ScClIBr (C2)

This crystal was derived from ScClI2 (C2/m; itself a constructed crystal) by replacing 50% of the I by Br in an ordered pattern.

HSE06+D3: hybrid DFT (VASP), gave the structure
r2SCAN+D3(BJ): meta-GGA DFT (our DFT code), relaxed for itself
PET-MAD-S 1.6+D3(BJ): machine-learned potential, relaxed for itself

Computing times, on virtual CPUs of a shared AMD EPYC server
Method | k-points | One run
HSE06+D3 (VASP) | 2×2×2 | not given
r2SCAN+D3(BJ) (our DFT code) | 4×4×4 | 71 s on 1 CPU
r2SCAN+rVV10 (VASP) | 4×4×4 | not given
DD-RSH-CAM (our DFT code) | 2×2×2 | 50 s on 1 CPU
PET-MAD-S 1.6+D3(BJ) | n/a | under 1 s on 1 CPU
One run is the wall time to compute the 8-atom cell from scratch, at fixed geometry with those k-points, plus any analysis of its bands, orbitals and charges, which differs between methods. One run of DD-RSH-CAM (our DFT code) leaves out the run for its permittivity. Semilocal runs correct the energies, forces and stresses of HSE06+D3 (VASP) for a coarse k-mesh, and a single run's time leaves them out.

Spin-orbit coupling is left out of the properties listed below, though the crystal holds I. The formation energy's elemental references include the Br2 molecule and the I2 molecule. HSE06+D3 (VASP): In tests on layered crystals, this functional mostly had a layer's own lattice within 1%, but put the layers 2 to 3% too far apart. The HSE06+D3 k-mesh is coarse, which can put its gap about 0.1 eV off.

Property | Method and value
Band gap (eV) | HSE06+D3 gives 3.62, r2SCAN+D3(BJ) gives 2.63
Formation energy (eV/atom) | r2SCAN+D3(BJ) gives −2.122, PET-MAD-S 1.6+D3(BJ) gives −2.127
Volume per atom (Å³) | HSE06+D3 gives 34.32, r2SCAN+D3(BJ) gives 32.85, PET-MAD-S 1.6+D3(BJ) gives 32.88
Bulk modulus (GPa) | PET-MAD-S 1.6+D3(BJ) gives 12

In HSE06+D3 the gap is direct; the valence edge is mainly I p; the conduction edge is mainly Sc d. The hybrid DD-RSH-CAM in our DFT code disagrees on the band gap, giving 5.01 eV. LDA in the program GPAW disagrees on the volume per atom, giving 30.09 Å³.

At 0 K, HSE06+D3 finds no imaginary vibration at the zone centre. Its HSE06+D3 energy of mixing from ScClI2 and ScClBr2 in the C2/m structure is +4 meV/atom.

The crystal is monoclinic (C2). Its primitive cell in extended XYZ format, in Å:
8
Lattice="3.4658 -5.7585 0.1176 3.4658 5.7585 0.1176 -1.9782 0 6.8119" pbc="T T T"
Cl 0.857 -0.025 1.425
Cl 4.096 -0.025 5.622
Sc 3.466 -3.917 0.118
Sc 3.466 3.871 0.118
Br 0.277 2.042 5.428
Br 4.676 2.042 1.619
I 4.606 -1.995 1.917
I 0.347 -1.995 5.13